Relaxed structures: Fm-3m Ag(111) on P63/mmc AlTi4N3(0001)

7 cells of Ag(111) on 7 of AlTi4N3(0001), with [1-32] along [5-4-10]; the film is strained by +3.2% and +3.2% in the plane and −2.3% along its normal. The learned potential PET-MAD placed the film on the substrate, for up to three pairs of terminations. DFT then relaxed up to 6 Å on each side of the interface, with the rest of the substrate held and the rest of the film rigid, and the same atoms of each slab alone.

The interface (Ag35Al7N21Ti28), relaxed in r2SCAN+rVV10:
91
Lattice="-1.4892 7.7383 0 -5.957 -5.1589 0 0 0 34.56" pbc="T T F"
Al -5.961 -1.724 6.798
Al -2.982 -1.724 6.798
Al -4.472 0.855 6.798
Al -1.493 0.855 6.798
Al -5.961 3.435 6.798
Al -2.982 3.435 6.798
Al -1.493 6.014 6.798
Ti -4.472 -2.581 9.02
Ti -5.961 -0.001 9.02
Ti -2.983 -0.001 9.02
Ti -0.004 -0.001 9.02
Ti -4.472 2.578 9.02
Ti -1.494 2.578 9.02
Ti -2.983 5.157 9.02
N -5.961 -3.44 10.172
N -4.471 -0.861 10.172
N -1.493 -0.861 10.172
N -5.961 1.719 10.172
N -2.982 1.719 10.172
N -4.471 4.298 10.172
N -1.493 4.298 10.172
Ti -5.964 -1.721 11.368
Ti -2.985 -1.721 11.368
Ti -4.474 0.859 11.368
Ti -1.496 0.859 11.368
Ti -5.964 3.438 11.368
Ti -2.985 3.438 11.368
Ti -1.496 6.018 11.368
N -4.473 -2.582 12.611
N -5.963 -0.001 12.609
N -2.984 -0.002 12.609
N -0.005 -0.001 12.61
N -4.474 2.577 12.61
N -1.494 2.577 12.609
N -2.986 5.156 12.609
Ti -5.96 -3.442 13.873
Ti -4.474 -0.864 13.87
Ti -1.493 -0.864 13.87
Ti -5.963 1.717 13.873
Ti -2.983 1.719 13.87
Ti -4.472 4.294 13.873
Ti -1.494 4.296 13.864
N -5.957 -1.719 15.08
N -2.984 -1.724 15.082
N -4.476 0.859 15.082
N -1.493 0.859 15.082
N -5.963 3.437 15.09
N -2.985 3.431 15.08
N -1.5 6.02 15.08
Ti -4.469 -2.579 16.214
Ti -5.973 0.002 16.193
Ti -2.983 -0.002 16.192
Ti -0.01 -0.002 16.213
Ti -4.47 2.572 16.213
Ti -1.484 2.585 16.192
Ti -2.981 5.144 16.193
Ag -5.924 -3.473 18.526
Ag -1.571 -0.984 18.468
Ag -4.537 -0.75 18.467
Ag -2.851 1.706 18.464
Ag -5.963 1.757 18.525
Ag -4.514 4.267 18.527
Ag -1.493 4.29 18.544
Ag -6.371 0.428 20.932
Ag -0.895 2.724 20.933
Ag -5.955 3.434 20.905
Ag -3.139 4.571 20.931
Ag -3.949 -1.431 20.987
Ag -1.25 -0.137 20.987
Ag -3.718 1.558 20.99
Ag -6.16 -4.057 23.247
Ag -5.734 -1.11 23.247
Ag -2.969 -0.004 23.247
Ag -5.309 1.838 23.247
Ag -2.543 2.944 23.247
Ag -4.883 4.786 23.247
Ag -2.118 5.892 23.247
Ag -5.093 -2.707 25.538
Ag -2.327 -1.601 25.538
Ag -4.667 0.241 25.538
Ag -1.902 1.346 25.538
Ag -7.008 2.083 25.538
Ag -4.242 3.189 25.538
Ag -1.476 4.294 25.538
Ag -4.031 -1.355 27.831
Ag -1.266 -0.249 27.831
Ag -6.372 0.488 27.831
Ag -3.606 1.593 27.831
Ag -0.84 2.699 27.831
Ag -5.946 3.436 27.831
Ag -3.18 4.541 27.831

The strained slab of Fm-3m Ag(111) alone (Ag35), relaxed in r2SCAN+rVV10:
35
Lattice="-1.4892 7.7383 0 -5.957 -5.1589 0 0 0 22.4" pbc="T T F"
Ag -5.092 -2.718 6.62
Ag -2.327 -1.614 6.619
Ag -4.668 0.229 6.62
Ag -1.901 1.336 6.621
Ag -7.008 2.072 6.62
Ag -4.242 3.175 6.62
Ag -1.476 4.283 6.619
Ag -4.027 -1.371 8.91
Ag -1.262 -0.261 8.91
Ag -6.369 0.474 8.91
Ag -3.605 1.58 8.91
Ag -0.838 2.686 8.91
Ag -5.942 3.422 8.909
Ag -3.176 4.528 8.91
Ag -6.157 -4.072 11.197
Ag -5.731 -1.124 11.197
Ag -2.966 -0.018 11.197
Ag -5.306 1.824 11.197
Ag -2.54 2.93 11.197
Ag -4.88 4.772 11.197
Ag -2.115 5.878 11.197
Ag -5.09 -2.721 13.488
Ag -2.324 -1.616 13.488
Ag -4.664 0.227 13.488
Ag -1.899 1.332 13.488
Ag -7.005 2.069 13.488
Ag -4.239 3.175 13.488
Ag -1.473 4.28 13.488
Ag -4.028 -1.369 15.781
Ag -1.263 -0.263 15.781
Ag -6.369 0.474 15.781
Ag -3.603 1.579 15.781
Ag -0.837 2.684 15.781
Ag -5.943 3.421 15.781
Ag -3.177 4.527 15.781

The interface (Ag35Al7N21Ti28), relaxed in r2SCAN+rVV10:
91
Lattice="-1.4892 7.7383 0 -5.957 -5.1589 0 0 0 34.56" pbc="T T F"
Ti -4.466 -2.586 6.854
Ti -5.955 -0.006 6.854
Ti -2.977 -0.006 6.854
Ti -7.444 2.573 6.854
Ti -4.466 2.573 6.854
Ti -1.487 2.573 6.854
Ti -2.977 5.153 6.854
N -5.956 -1.72 7.988
N -2.977 -1.72 7.988
N -4.466 0.859 7.988
N -1.488 0.859 7.988
N -5.956 3.439 7.988
N -2.977 3.439 7.988
N -1.488 6.018 7.988
Ti -5.956 -3.44 9.219
Ti -4.467 -0.861 9.219
Ti -1.489 -0.861 9.219
Ti -5.956 1.719 9.219
Ti -2.978 1.719 9.219
Ti -4.467 4.298 9.219
Ti -1.489 4.298 9.219
N -4.463 -2.581 10.457
N -5.953 -0.001 10.457
N -2.974 -0.001 10.457
N -7.442 2.578 10.457
N -4.463 2.578 10.457
N -1.485 2.578 10.457
N -2.974 5.158 10.457
Ti -5.95 -1.72 11.712
Ti -2.977 -1.721 11.711
Ti -4.463 0.855 11.712
Ti -1.486 0.858 11.71
Ti -5.952 3.438 11.71
Ti -2.975 3.437 11.711
Ti -1.485 6.016 11.71
N -5.954 -3.44 12.914
N -4.465 -0.861 12.927
N -1.486 -0.865 12.914
N -5.952 1.717 12.914
N -2.964 1.715 12.915
N -4.471 4.287 12.916
N -1.49 4.305 12.914
Ti -4.465 -2.587 14.069
Ti -5.963 0.003 14.069
Ti -2.966 -0.001 14.069
Ti -7.442 2.578 14.056
Ti -4.449 2.557 14.057
Ti -1.478 2.596 14.058
Ti -2.995 5.15 14.058
Al -1.413 0.968 16.248
Al -5.881 3.327 16.232
Al -1.628 6.04 16.242
Al -5.909 -1.709 16.295
Al -2.996 -1.686 16.29
Al -4.484 0.784 16.293
Al -2.973 3.423 16.278
Ag -4.444 -0.978 18.488
Ag -4.155 2.205 18.465
Ag -1.381 2.914 18.452
Ag -3.413 4.962 18.463
Ag -5.017 -3.819 18.618
Ag -1.744 0.005 18.582
Ag -6.623 0.845 18.593
Ag -3.774 -2.535 20.815
Ag -6.162 -0.785 20.821
Ag -3.448 0.423 20.804
Ag -2.975 3.343 20.82
Ag -0.687 1.481 20.868
Ag -5.739 2.259 20.863
Ag -2.514 6.263 20.857
Ag -5.526 -2.312 23.124
Ag -2.761 -1.207 23.124
Ag -5.101 0.636 23.124
Ag -2.335 1.741 23.124
Ag -4.675 3.584 23.124
Ag -1.91 4.689 23.124
Ag -1.484 7.637 23.124
Ag -4.885 -3.909 25.415
Ag -4.46 -0.961 25.415
Ag -1.694 0.144 25.415
Ag -6.8 0.881 25.415
Ag -4.034 1.986 25.415
Ag -1.268 3.092 25.415
Ag -3.609 4.934 25.415
Ag -3.824 -2.557 27.708
Ag -6.164 -0.715 27.708
Ag -3.398 0.391 27.708
Ag -0.632 1.496 27.708
Ag -5.738 2.233 27.708
Ag -2.973 3.339 27.708
Ag -2.547 6.286 27.708
